Relaxed structures: Pnma Ni2Si(001) on Fm-3m Au(111)

4 cells of Ni2Si(001) on 10 of Au(111), with [100] along [1-21]; the film is strained by +2.5% and −1.7% in the plane and +0.0% along its normal. The learned potential PET-MAD placed the film on the substrate, for up to three pairs of terminations. DFT then relaxed up to 6 Å on each side of the interface, with the rest of the substrate held and the rest of the film rigid, and the same atoms of each slab alone.

The interface (50 Au, 64 Ni and 32 Si atoms), relaxed in r2SCAN+rVV10:
146
Lattice="0 5.0357 0 -14.5368 0 0 0 0 38.4" pbc="T T F"
Au -14.535 1.676 6.988
Au -11.628 1.676 6.988
Au -8.721 1.676 6.988
Au -5.813 1.676 6.988
Au -2.906 1.676 6.988
Au -13.082 4.194 6.988
Au -10.174 4.194 6.988
Au -7.267 4.194 6.988
Au -4.36 4.194 6.988
Au -1.452 4.194 6.988
Au -13.083 2.514 9.416
Au -10.176 2.514 9.416
Au -7.268 2.514 9.416
Au -4.361 2.514 9.416
Au -1.454 2.514 9.416
Au -11.629 5.032 9.416
Au -8.722 5.032 9.416
Au -5.814 5.032 9.416
Au -2.907 5.032 9.416
Au 0 5.032 9.416
Au -13.083 0.839 11.787
Au -10.176 0.839 11.787
Au -7.268 0.839 11.787
Au -4.361 0.839 11.787
Au -1.454 0.839 11.787
Au -11.629 3.357 11.787
Au -8.722 3.357 11.787
Au -5.815 3.357 11.787
Au -2.907 3.357 11.787
Au 0 3.357 11.787
Au -0.016 1.65 14.144
Au -11.636 1.703 14.135
Au -8.721 1.655 14.142
Au -5.794 1.65 14.13
Au -2.936 1.651 14.132
Au -4.368 4.107 14.09
Au -7.334 4.176 14.141
Au -1.4 4.168 14.139
Au -13.058 4.263 14.252
Au -10.208 4.269 14.261
Au -13.123 2.503 16.422
Au -10.159 2.503 16.421
Au -5.742 4.968 16.371
Au -2.995 4.966 16.365
Au -7.219 2.49 16.473
Au -1.532 2.492 16.492
Au -0.167 4.965 16.739
Au -8.571 4.962 16.773
Au -11.649 4.923 16.958
Au -4.383 2.507 17.201
Si -13.4 1.219 18.443
Si -9.921 1.219 18.444
Si -6.323 1.224 18.409
Si -2.468 1.223 18.412
Ni -6.24 3.775 18.712
Ni -2.55 3.78 18.715
Ni -13.438 3.727 18.763
Ni -9.886 3.726 18.765
Ni -8.073 0.391 19.541
Ni -0.713 0.391 19.536
Ni -4.396 0.483 19.461
Ni -11.662 0.385 19.624
Si -11.663 3.15 20.012
Si -8.045 3.173 19.961
Si -0.744 3.173 19.957
Si -4.395 3.253 19.952
Ni -13.489 1.893 20.608
Ni -9.838 1.893 20.61
Ni -6.214 1.912 20.567
Ni -2.575 1.912 20.568
Ni -6.212 4.425 21.209
Ni -2.578 4.427 21.209
Ni -13.48 4.406 21.26
Ni -9.847 4.405 21.262
Si -8.027 0.681 21.824
Si -4.395 0.686 21.78
Si -0.763 0.681 21.822
Si -11.664 0.679 21.863
Ni -8.019 2.949 22.222
Ni -0.771 2.949 22.22
Ni -4.395 2.955 22.204
Ni -11.664 2.941 22.25
Ni -13.49 1.268 23.081
Ni -9.838 1.268 23.082
Ni -6.202 1.267 23.06
Ni -2.588 1.267 23.059
Si -6.208 3.54 23.445
Si -2.583 3.54 23.445
Si -13.489 3.532 23.458
Si -9.838 3.531 23.458
Ni -11.664 4.838 24.061
Ni -8.03 4.838 24.061
Ni -4.395 4.838 24.061
Ni -0.761 4.838 24.061
Ni -11.664 2.32 24.713
Ni -8.029 2.32 24.713
Ni -4.395 2.32 24.713
Ni -0.761 2.32 24.713
Si -13.481 1.016 25.329
Si -9.847 1.016 25.329
Si -6.212 1.016 25.329
Si -2.578 1.016 25.329
Ni -13.481 3.786 25.71
Ni -9.847 3.786 25.71
Ni -6.212 3.786 25.71
Ni -2.578 3.786 25.71
Ni -11.664 0.392 26.551
Ni -8.03 0.392 26.551
Ni -4.396 0.392 26.551
Ni -0.762 0.392 26.551
Si -11.663 3.149 26.926
Si -8.029 3.149 26.926
Si -4.395 3.149 26.926
Si -0.761 3.149 26.926
Ni -13.482 1.835 27.556
Ni -9.848 1.835 27.556
Ni -6.214 1.835 27.556
Ni -2.58 1.835 27.556
Ni -13.48 4.357 28.197
Ni -9.846 4.357 28.197
Ni -6.212 4.357 28.197
Ni -2.578 4.357 28.197
Si -11.663 0.637 28.809
Si -8.029 0.637 28.809
Si -4.395 0.637 28.809
Si -0.76 0.637 28.809
Ni -11.664 2.893 29.141
Ni -8.03 2.893 29.141
Ni -4.396 2.893 29.141
Ni -0.762 2.893 29.141
Ni -13.481 1.207 30.064
Ni -9.847 1.207 30.064
Ni -6.213 1.207 30.064
Ni -2.579 1.207 30.064
Si -13.481 3.457 30.627
Si -9.847 3.457 30.627
Si -6.213 3.457 30.627
Si -2.579 3.457 30.627
Ni -11.665 4.778 30.881
Ni -8.031 4.778 30.881
Ni -4.397 4.778 30.881
Ni -0.762 4.778 30.881
Ni -11.664 2.221 31.401
Ni -8.03 2.221 31.401
Ni -4.396 2.221 31.401
Ni -0.761 2.221 31.401

The strained slab of Pnma Ni2Si(001) alone (64 Ni and 32 Si atoms), relaxed in r2SCAN+rVV10:
96
Lattice="0 5.0357 0 -14.5368 0 0 0 0 25.92" pbc="T T F"
Si -13.486 1.206 6.468
Si -9.852 1.206 6.468
Si -6.218 1.206 6.468
Si -2.583 1.206 6.468
Ni -13.486 3.764 6.796
Ni -9.852 3.764 6.796
Ni -6.218 3.764 6.796
Ni -2.584 3.764 6.796
Ni -11.669 0.386 7.564
Ni -8.035 0.386 7.564
Ni -4.401 0.386 7.564
Ni -0.766 0.386 7.564
Si -11.669 3.137 7.925
Si -8.035 3.137 7.925
Si -4.401 3.137 7.925
Si -0.766 3.137 7.925
Ni -13.486 1.897 8.64
Ni -9.852 1.897 8.64
Ni -6.218 1.897 8.64
Ni -2.584 1.897 8.64
Ni -13.486 4.43 9.252
Ni -9.852 4.43 9.252
Ni -6.218 4.43 9.252
Ni -2.584 4.43 9.252
Si -11.669 0.693 9.845
Si -8.035 0.693 9.845
Si -4.401 0.693 9.845
Si -0.767 0.693 9.845
Ni -11.669 2.976 10.219
Ni -8.035 2.976 10.22
Ni -4.401 2.976 10.219
Ni -0.767 2.976 10.219
Ni -13.486 1.29 11.097
Ni -9.852 1.29 11.097
Ni -6.218 1.29 11.097
Ni -2.584 1.29 11.097
Si -13.487 3.555 11.462
Si -9.852 3.555 11.462
Si -6.218 3.555 11.462
Si -2.584 3.555 11.462
Ni -11.669 4.856 12.078
Ni -8.035 4.856 12.078
Ni -4.401 4.856 12.078
Ni -0.767 4.856 12.078
Ni -11.669 2.338 12.729
Ni -8.035 2.338 12.729
Ni -4.401 2.338 12.729
Ni -0.767 2.338 12.729
Si -13.486 1.035 13.345
Si -9.852 1.035 13.345
Si -6.218 1.035 13.345
Si -2.584 1.035 13.345
Ni -13.487 3.804 13.726
Ni -9.852 3.804 13.726
Ni -6.218 3.804 13.726
Ni -2.584 3.804 13.726
Ni -11.67 0.411 14.568
Ni -8.036 0.411 14.568
Ni -4.402 0.411 14.568
Ni -0.768 0.411 14.568
Si -11.669 3.167 14.942
Si -8.035 3.167 14.942
Si -4.401 3.167 14.942
Si -0.766 3.167 14.942
Ni -13.488 1.854 15.572
Ni -9.854 1.854 15.572
Ni -6.22 1.854 15.572
Ni -2.586 1.854 15.572
Ni -13.486 4.376 16.213
Ni -9.852 4.376 16.213
Ni -6.218 4.376 16.213
Ni -2.583 4.376 16.213
Si -11.669 0.655 16.826
Si -8.035 0.655 16.826
Si -4.401 0.655 16.826
Si -0.766 0.655 16.826
Ni -11.67 2.912 17.157
Ni -8.036 2.912 17.157
Ni -4.402 2.912 17.157
Ni -0.767 2.912 17.157
Ni -13.487 1.226 18.081
Ni -9.853 1.226 18.081
Ni -6.218 1.226 18.081
Ni -2.584 1.226 18.081
Si -13.487 3.475 18.644
Si -9.853 3.475 18.644
Si -6.219 3.475 18.644
Si -2.584 3.475 18.644
Ni -11.671 4.796 18.897
Ni -8.037 4.796 18.897
Ni -4.402 4.796 18.897
Ni -0.768 4.796 18.897
Ni -11.67 2.239 19.418
Ni -8.036 2.239 19.418
Ni -4.401 2.239 19.418
Ni -0.767 2.239 19.418

The interface (50 Au, 64 Ni and 32 Si atoms), relaxed in r2SCAN+rVV10:
146
Lattice="0 5.0357 0 -14.5368 0 0 0 0 38.4" pbc="T T F"
Au -14.535 1.676 7.043
Au -11.628 1.676 7.043
Au -8.721 1.676 7.043
Au -5.813 1.676 7.043
Au -2.906 1.676 7.043
Au -13.082 4.194 7.043
Au -10.174 4.194 7.043
Au -7.267 4.194 7.043
Au -4.36 4.194 7.043
Au -1.452 4.194 7.043
Au -13.083 2.514 9.471
Au -10.176 2.514 9.471
Au -7.268 2.514 9.471
Au -4.361 2.514 9.471
Au -1.454 2.514 9.471
Au -11.629 5.032 9.471
Au -8.722 5.032 9.471
Au -5.814 5.032 9.471
Au -2.907 5.032 9.471
Au 0 5.032 9.471
Au -13.083 0.839 11.842
Au -10.176 0.839 11.842
Au -7.268 0.839 11.842
Au -4.361 0.839 11.842
Au -1.454 0.839 11.842
Au -11.629 3.357 11.842
Au -8.722 3.357 11.842
Au -5.815 3.357 11.842
Au -2.907 3.357 11.842
Au 0 3.357 11.842
Au -11.596 1.623 14.233
Au -5.842 1.626 14.226
Au -2.901 1.698 14.188
Au -0.003 1.694 14.187
Au -10.185 4.105 14.169
Au -7.254 4.109 14.174
Au -13.106 4.24 14.195
Au -4.336 4.248 14.197
Au -1.454 4.297 14.198
Au -8.723 1.6 14.321
Au -13.16 2.578 16.448
Au -4.28 2.594 16.444
Au -1.452 2.74 16.435
Au -8.725 4.632 16.532
Au -11.516 4.793 16.627
Au -5.928 4.807 16.645
Au -14.433 0.146 16.829
Au -2.998 0.161 16.834
Au -10.284 2.196 16.805
Au -7.156 2.21 16.765
Ni -8.691 1.197 18.546
Ni -12.372 1.283 18.502
Ni -5.027 1.287 18.505
Ni -1.434 1.311 18.56
Si -8.694 3.478 18.716
Si -12.372 3.554 18.713
Si -5.024 3.558 18.715
Si -1.431 3.62 18.722
Ni -10.535 4.803 19.436
Ni -6.858 4.803 19.44
Ni -14.154 4.828 19.475
Ni -3.243 4.829 19.477
Ni -10.522 2.341 19.945
Ni -6.873 2.341 19.95
Ni -14.151 2.352 19.993
Ni -3.246 2.353 19.995
Si -12.327 1.021 20.687
Si -8.698 1.026 20.712
Si -5.068 1.021 20.689
Si -1.429 1.03 20.728
Ni -12.331 3.741 21.027
Ni -8.697 3.742 21.012
Ni -5.064 3.742 21.03
Ni -1.429 3.742 21.043
Ni -14.141 0.375 21.903
Ni -10.516 0.368 21.89
Ni -6.879 0.369 21.891
Ni -3.253 0.375 21.904
Si -10.512 3.124 22.244
Si -6.884 3.125 22.246
Si -14.145 3.136 22.264
Si -3.249 3.136 22.265
Ni -8.698 1.849 22.898
Ni -12.328 1.851 22.894
Ni -5.067 1.851 22.895
Ni -1.429 1.854 22.909
Ni -12.33 4.357 23.548
Ni -8.698 4.356 23.539
Ni -5.065 4.357 23.549
Ni -1.429 4.359 23.553
Si -14.149 0.625 24.151
Si -10.515 0.625 24.151
Si -6.88 0.625 24.151
Si -3.246 0.625 24.151
Ni -14.149 2.891 24.531
Ni -10.515 2.891 24.531
Ni -6.88 2.891 24.531
Ni -3.246 2.891 24.531
Ni -12.332 1.213 25.385
Ni -8.698 1.213 25.385
Ni -5.064 1.213 25.385
Ni -1.429 1.213 25.385
Si -12.332 3.48 25.765
Si -8.698 3.48 25.765
Si -5.063 3.48 25.765
Si -1.429 3.48 25.765
Ni -14.149 4.783 26.382
Ni -10.515 4.783 26.382
Ni -6.88 4.783 26.382
Ni -3.246 4.783 26.382
Ni -14.149 2.255 26.989
Ni -10.515 2.255 26.989
Ni -6.881 2.255 26.989
Ni -3.246 2.255 26.989
Si -12.331 0.993 27.678
Si -8.697 0.993 27.678
Si -5.063 0.993 27.678
Si -1.429 0.993 27.678
Ni -12.331 3.71 28.009
Ni -8.697 3.71 28.009
Ni -5.063 3.71 28.009
Ni -1.428 3.71 28.009
Ni -14.15 0.337 28.855
Ni -10.516 0.337 28.855
Ni -6.882 0.337 28.855
Ni -3.247 0.337 28.855
Si -14.148 3.025 29.202
Si -10.514 3.025 29.202
Si -6.88 3.025 29.202
Si -3.245 3.025 29.202
Ni -12.333 1.741 30.027
Ni -8.699 1.741 30.027
Ni -5.065 1.741 30.027
Ni -1.431 1.741 30.027
Ni -12.335 4.306 30.426
Ni -8.7 4.306 30.426
Ni -5.066 4.306 30.426
Ni -1.432 4.306 30.426
Si -14.15 0.527 31.151
Si -10.516 0.527 31.151
Si -6.881 0.527 31.151
Si -3.247 0.527 31.151
Ni -14.151 2.879 31.361
Ni -10.516 2.879 31.361
Ni -6.882 2.879 31.361
Ni -3.248 2.879 31.361

The strained slab of Pnma Ni2Si(001) alone (64 Ni and 32 Si atoms), relaxed in r2SCAN+rVV10:
96
Lattice="0 5.0357 0 -14.5368 0 0 0 0 25.92" pbc="T T F"
Ni -12.332 1.263 6.545
Ni -8.697 1.263 6.545
Ni -5.063 1.263 6.545
Ni -1.428 1.263 6.545
Si -12.331 3.595 6.771
Si -8.697 3.597 6.771
Si -5.063 3.596 6.771
Si -1.428 3.596 6.771
Ni -14.148 4.861 7.455
Ni -10.514 4.861 7.455
Ni -6.879 4.861 7.455
Ni -3.246 4.862 7.455
Ni -14.148 2.389 7.885
Ni -10.514 2.389 7.883
Ni -6.88 2.389 7.883
Ni -3.245 2.389 7.883
Si -12.331 1.058 8.704
Si -8.697 1.057 8.703
Si -5.063 1.058 8.703
Si -1.429 1.057 8.703
Ni -12.331 3.751 9.07
Ni -8.697 3.75 9.069
Ni -5.063 3.75 9.069
Ni -1.429 3.751 9.07
Ni -14.148 0.377 9.891
Ni -10.514 0.377 9.891
Ni -6.88 0.377 9.891
Ni -3.246 0.377 9.891
Si -14.148 3.124 10.261
Si -10.514 3.123 10.261
Si -6.88 3.123 10.261
Si -3.245 3.123 10.261
Ni -12.331 1.845 10.899
Ni -8.697 1.845 10.899
Ni -5.063 1.845 10.899
Ni -1.428 1.845 10.899
Ni -12.331 4.354 11.56
Ni -8.697 4.354 11.56
Ni -5.063 4.354 11.56
Ni -1.428 4.354 11.56
Si -14.148 0.613 12.154
Si -10.514 0.613 12.154
Si -6.88 0.613 12.154
Si -3.245 0.613 12.154
Ni -14.148 2.879 12.535
Ni -10.514 2.879 12.535
Ni -6.88 2.879 12.535
Ni -3.245 2.879 12.535
Ni -12.331 1.2 13.389
Ni -8.697 1.2 13.389
Ni -5.063 1.2 13.389
Ni -1.429 1.2 13.389
Si -12.331 3.467 13.769
Si -8.697 3.467 13.769
Si -5.063 3.467 13.769
Si -1.428 3.467 13.769
Ni -14.148 4.771 14.386
Ni -10.514 4.771 14.386
Ni -6.88 4.771 14.386
Ni -3.245 4.771 14.386
Ni -14.148 2.243 14.992
Ni -10.514 2.243 14.992
Ni -6.88 2.243 14.992
Ni -3.246 2.243 14.992
Si -12.33 0.98 15.681
Si -8.696 0.98 15.681
Si -5.062 0.98 15.681
Si -1.428 0.98 15.681
Ni -12.33 3.698 16.012
Ni -8.696 3.698 16.012
Ni -5.062 3.698 16.012
Ni -1.428 3.698 16.012
Ni -14.149 0.325 16.858
Ni -10.515 0.325 16.858
Ni -6.881 0.325 16.858
Ni -3.247 0.325 16.858
Si -14.147 3.012 17.205
Si -10.513 3.012 17.205
Si -6.879 3.012 17.205
Si -3.245 3.012 17.205
Ni -12.332 1.729 18.03
Ni -8.698 1.729 18.03
Ni -5.064 1.729 18.03
Ni -1.43 1.729 18.03
Ni -12.334 4.294 18.43
Ni -8.7 4.294 18.43
Ni -5.065 4.294 18.43
Ni -1.431 4.294 18.43
Si -14.149 0.514 19.154
Si -10.515 0.514 19.154
Si -6.881 0.514 19.154
Si -3.247 0.514 19.154
Ni -14.15 2.866 19.365
Ni -10.516 2.866 19.365
Ni -6.881 2.866 19.365
Ni -3.247 2.866 19.365

The interface (50 Au, 64 Ni and 32 Si atoms), relaxed in r2SCAN+rVV10:
146
Lattice="0 5.0357 0 -14.5368 0 0 0 0 38.4" pbc="T T F"
Au -14.535 1.676 6.992
Au -11.628 1.676 6.992
Au -8.721 1.676 6.992
Au -5.813 1.676 6.992
Au -2.906 1.676 6.992
Au -13.082 4.194 6.992
Au -10.174 4.194 6.992
Au -7.267 4.194 6.992
Au -4.36 4.194 6.992
Au -1.452 4.194 6.992
Au -13.083 2.514 9.419
Au -10.176 2.514 9.419
Au -7.268 2.514 9.419
Au -4.361 2.514 9.419
Au -1.454 2.514 9.419
Au -11.629 5.032 9.419
Au -8.722 5.032 9.419
Au -5.814 5.032 9.419
Au -2.907 5.032 9.419
Au 0 5.032 9.419
Au -13.083 0.839 11.79
Au -10.176 0.839 11.79
Au -7.268 0.839 11.79
Au -4.361 0.839 11.79
Au -1.454 0.839 11.79
Au -11.629 3.357 11.79
Au -8.722 3.357 11.79
Au -5.815 3.357 11.79
Au -2.907 3.357 11.79
Au 0 3.357 11.79
Au -14.531 1.627 14.098
Au -2.904 1.576 14.065
Au -5.828 1.663 14.118
Au -11.61 1.742 14.178
Au -8.734 1.758 14.206
Au -1.444 4.145 14.226
Au -13.051 4.236 14.174
Au -4.377 4.168 14.21
Au -10.167 4.296 14.154
Au -7.298 4.261 14.162
Au -4.274 2.248 16.4
Au -1.503 2.189 16.414
Au -13.212 2.477 16.435
Au -7.146 2.598 16.467
Au -10.202 2.804 16.537
Au -5.899 0.018 16.658
Au -11.563 0.254 16.681
Au -8.753 0.297 16.723
Au -2.927 4.748 16.732
Au -14.454 4.933 16.676
Ni -12.064 3.544 18.459
Ni -8.479 3.529 18.476
Ni -4.814 3.583 18.486
Ni -1.203 3.588 18.508
Si -3.007 2.248 18.734
Si -13.909 2.285 18.835
Si -10.276 2.25 18.925
Si -6.639 2.282 18.873
Ni -10.275 0.035 19.22
Ni -6.642 0.042 19.241
Ni -13.907 0.046 19.259
Ni -3.008 0.065 19.3
Ni -12.105 1.663 20.124
Ni -8.449 1.657 20.132
Ni -4.816 1.676 20.098
Ni -1.193 1.675 20.093
Si -12.085 4.481 20.519
Si -8.461 4.481 20.522
Si -4.834 4.501 20.54
Si -1.183 4.509 20.551
Ni -13.911 3.14 21.118
Ni -10.274 3.14 21.137
Ni -6.642 3.141 21.128
Ni -3.006 3.137 21.091
Ni -13.911 0.625 21.779
Ni -10.277 0.622 21.773
Ni -6.638 0.624 21.777
Ni -3.007 0.627 21.783
Si -12.093 1.932 22.384
Si -8.458 1.93 22.389
Si -4.822 1.938 22.366
Si -1.191 1.938 22.362
Ni -12.093 4.195 22.764
Ni -8.458 4.196 22.766
Ni -4.822 4.192 22.77
Ni -1.191 4.19 22.774
Ni -13.913 2.524 23.614
Ni -10.276 2.527 23.619
Ni -6.637 2.525 23.616
Ni -3.006 2.525 23.61
Si -13.91 4.795 23.993
Si -10.275 4.795 23.993
Si -6.641 4.795 23.993
Si -3.007 4.795 23.993
Ni -12.092 1.063 24.61
Ni -8.458 1.063 24.61
Ni -4.824 1.063 24.61
Ni -1.19 1.063 24.61
Ni -12.092 3.58 25.261
Ni -8.458 3.58 25.261
Ni -4.824 3.58 25.261
Ni -1.19 3.58 25.261
Si -13.91 2.277 25.878
Si -10.275 2.277 25.878
Si -6.641 2.277 25.878
Si -3.007 2.277 25.878
Ni -13.91 0.01 26.258
Ni -10.275 0.01 26.258
Ni -6.641 0.01 26.258
Ni -3.007 0.01 26.258
Ni -12.094 1.66 27.103
Ni -8.46 1.66 27.103
Ni -4.825 1.66 27.103
Ni -1.191 1.66 27.103
Si -12.093 4.418 27.5
Si -8.459 4.418 27.5
Si -4.824 4.418 27.5
Si -1.19 4.418 27.5
Ni -13.911 3.118 28.103
Ni -10.277 3.118 28.103
Ni -6.642 3.118 28.103
Ni -3.008 3.118 28.103
Ni -13.911 0.592 28.702
Ni -10.277 0.592 28.702
Ni -6.643 0.592 28.702
Ni -3.008 0.592 28.702
Si -12.093 1.926 29.354
Si -8.458 1.926 29.354
Si -4.824 1.926 29.354
Si -1.19 1.926 29.354
Ni -12.093 4.143 29.782
Ni -8.459 4.143 29.782
Ni -4.825 4.143 29.782
Ni -1.191 4.143 29.782
Ni -13.911 2.54 30.596
Ni -10.277 2.54 30.596
Ni -6.642 2.54 30.596
Ni -3.008 2.54 30.596
Si -13.91 4.845 30.983
Si -10.275 4.845 30.983
Si -6.641 4.845 30.983
Si -3.007 4.845 30.983
Ni -12.093 1.035 31.396
Ni -8.458 1.035 31.396
Ni -4.824 1.035 31.396
Ni -1.19 1.035 31.396

The strained slab of Pnma Ni2Si(001) alone (64 Ni and 32 Si atoms), relaxed in r2SCAN+rVV10:
96
Lattice="0 5.0357 0 -14.5368 0 0 0 0 25.92" pbc="T T F"
Ni -12.091 3.655 6.493
Ni -8.462 3.655 6.492
Ni -4.823 3.656 6.493
Ni -1.194 3.656 6.493
Si -13.911 2.408 6.876
Si -10.277 2.401 6.876
Si -6.643 2.408 6.876
Si -3.009 2.401 6.875
Ni -13.911 0.119 7.305
Ni -10.277 0.119 7.307
Ni -6.643 0.119 7.305
Ni -3.009 0.119 7.307
Ni -12.095 1.714 8.104
Ni -8.459 1.714 8.105
Ni -4.827 1.714 8.105
Ni -1.19 1.715 8.105
Si -12.095 4.527 8.537
Si -8.459 4.527 8.536
Si -4.826 4.527 8.537
Si -1.191 4.527 8.537
Ni -13.911 3.187 9.167
Ni -10.277 3.187 9.166
Ni -6.643 3.187 9.167
Ni -3.008 3.187 9.166
Ni -13.911 0.681 9.804
Ni -10.277 0.682 9.805
Ni -6.643 0.681 9.805
Ni -3.008 0.682 9.805
Si -12.094 1.999 10.384
Si -8.46 1.998 10.384
Si -4.825 1.999 10.384
Si -1.191 1.998 10.384
Ni -12.094 4.262 10.786
Ni -8.46 4.262 10.786
Ni -4.825 4.262 10.786
Ni -1.191 4.262 10.786
Ni -13.911 2.588 11.64
Ni -10.277 2.588 11.64
Ni -6.643 2.588 11.641
Ni -3.008 2.588 11.64
Si -13.911 4.858 12.016
Si -10.277 4.858 12.016
Si -6.643 4.858 12.016
Si -3.008 4.858 12.016
Ni -12.094 1.125 12.633
Ni -8.46 1.125 12.633
Ni -4.825 1.125 12.633
Ni -1.191 1.125 12.633
Ni -12.094 3.643 13.284
Ni -8.46 3.643 13.284
Ni -4.825 3.643 13.284
Ni -1.191 3.643 13.284
Si -13.911 2.34 13.9
Si -10.277 2.34 13.9
Si -6.643 2.34 13.9
Si -3.008 2.34 13.9
Ni -13.911 0.073 14.281
Ni -10.277 0.073 14.281
Ni -6.643 0.073 14.281
Ni -3.009 0.073 14.281
Ni -12.095 1.723 15.126
Ni -8.461 1.723 15.126
Ni -4.827 1.723 15.126
Ni -1.193 1.723 15.126
Si -12.094 4.48 15.523
Si -8.46 4.48 15.523
Si -4.826 4.48 15.523
Si -1.192 4.48 15.523
Ni -13.912 3.181 16.126
Ni -10.278 3.181 16.126
Ni -6.644 3.181 16.126
Ni -3.01 3.181 16.126
Ni -13.912 0.655 16.725
Ni -10.278 0.655 16.725
Ni -6.644 0.655 16.725
Ni -3.01 0.655 16.725
Si -12.094 1.988 17.377
Si -8.46 1.988 17.377
Si -4.825 1.988 17.377
Si -1.191 1.988 17.377
Ni -12.095 4.205 17.805
Ni -8.46 4.205 17.805
Ni -4.826 4.205 17.805
Ni -1.192 4.205 17.805
Ni -13.912 2.602 18.619
Ni -10.278 2.602 18.619
Ni -6.644 2.602 18.619
Ni -3.01 2.602 18.619
Si -13.911 4.907 19.006
Si -10.277 4.907 19.006
Si -6.643 4.907 19.006
Si -3.008 4.907 19.006
Ni -12.094 1.098 19.419
Ni -8.46 1.098 19.419
Ni -4.825 1.098 19.419
Ni -1.191 1.098 19.419
